Relaxed surfaces of MnCdNi2Sb2 (I-42d)

Miller indices refer to the conventional cell with roughly a = 6.0 Å, c = 12.0 Å. A slab's termination, or an adsorbate's site, needn't be the most stable one. Unless it was free, the lattice is the bulk crystal's, which may come from another functional.

A (101) slab with O added as an adsorbate (8 Cd, 8 Mn, 16 Ni, 1 O and 16 Sb atoms, net moment 32.6 μB), relaxed in r2SCAN with the first 31 atoms held:
49
Lattice="6.0268 0 0 0 13.5153 0 0 0 25.1689" pbc="T T F"
Ni 1.371 10.144 6.308
Cd 0.931 12.876 6.304
Cd 3.009 8.029 6.516
Sb 5.991 8.091 6.622
Sb 3.117 1.318 6.786
Ni 1.353 6.119 7.467
Ni 4.502 12.851 7.458
Mn 2.971 4.015 7.939
Sb 5.986 4.061 7.899
Sb 3.037 10.868 7.977
Mn 5.938 10.772 8.069
Ni 1.508 2.043 8.602
Ni 4.518 8.771 8.655
Mn 2.969 0.023 9.336
Sb 5.998 0.052 9.309
Sb 2.964 6.715 9.284
Mn 5.947 6.754 9.319
Ni 4.463 4.757 9.916
Ni 1.464 11.539 9.955
Sb 2.963 2.701 10.646
Cd 5.999 2.77 10.617
Sb 5.984 9.437 10.674
Cd 2.956 9.473 10.653
Ni 1.421 7.427 11.317
Ni 4.434 0.733 11.352
Sb 5.976 5.458 12.023
Sb 2.971 12.238 11.994
Cd 5.97 12.201 12.016
Cd 2.986 5.389 12.052
Ni 4.477 10.136 12.713
Ni 1.45 3.403 12.752
Sb 5.966 1.421 13.299
Mn 6.017 8.152 13.331
Mn 2.939 1.439 13.372
Sb 3.019 8.103 13.371
Ni 1.513 12.958 14.032
Ni 4.573 6.112 14.063
Mn 2.99 10.963 14.634
Sb 2.976 4.133 14.71
Sb 0.094 10.817 14.66
Mn 0.079 4.125 15.055
Ni 1.548 8.841 15.221
Ni 4.439 2.136 15.264
Sb 0.108 6.898 15.889
Sb 3.056 0.108 16.002
O 5.906 2.714 16.236
Cd 0.182 0.403 16.271
Ni 4.573 11.698 16.316
Cd 4.018 8.936 16.39

A (101) slab (8 Cd, 8 Mn, 16 Ni and 16 Sb atoms, net moment 33.8 μB), relaxed in r2SCAN with the first 31 atoms held:
48
Lattice="6.0268 0 0 0 13.5153 0 0 0 25.1689" pbc="T T F"
Ni 1.371 10.144 6.308
Cd 0.931 12.876 6.304
Cd 3.009 8.029 6.516
Sb 5.991 8.091 6.622
Sb 3.117 1.318 6.786
Ni 1.353 6.119 7.467
Ni 4.502 12.851 7.458
Mn 2.971 4.015 7.939
Sb 5.986 4.061 7.899
Sb 3.037 10.868 7.977
Mn 5.938 10.772 8.069
Ni 1.508 2.043 8.602
Ni 4.518 8.771 8.655
Mn 2.969 0.023 9.336
Sb 5.998 0.052 9.309
Sb 2.964 6.715 9.284
Mn 5.947 6.754 9.319
Ni 4.463 4.757 9.916
Ni 1.464 11.539 9.955
Sb 2.963 2.701 10.646
Cd 5.999 2.77 10.617
Sb 5.984 9.437 10.674
Cd 2.956 9.473 10.653
Ni 1.421 7.427 11.317
Ni 4.434 0.733 11.352
Sb 5.976 5.458 12.023
Sb 2.971 12.238 11.994
Cd 5.97 12.201 12.016
Cd 2.986 5.389 12.052
Ni 4.477 10.136 12.713
Ni 1.45 3.403 12.752
Mn 2.934 1.404 13.35
Mn 5.984 8.136 13.339
Sb 5.98 1.441 13.387
Sb 2.986 8.107 13.36
Ni 1.506 12.898 14.008
Ni 4.523 6.114 14.069
Mn 2.924 10.898 14.601
Mn 5.984 4.14 14.734
Sb 0.025 10.805 14.694
Sb 2.974 4.095 14.772
Ni 4.366 2.034 15.203
Ni 1.49 8.822 15.214
Sb 0.108 6.838 15.889
Sb 2.971 0.063 16.044
Cd 6.021 0.126 16.154
Cd 3.953 8.789 16.355
Ni 4.383 11.527 16.364
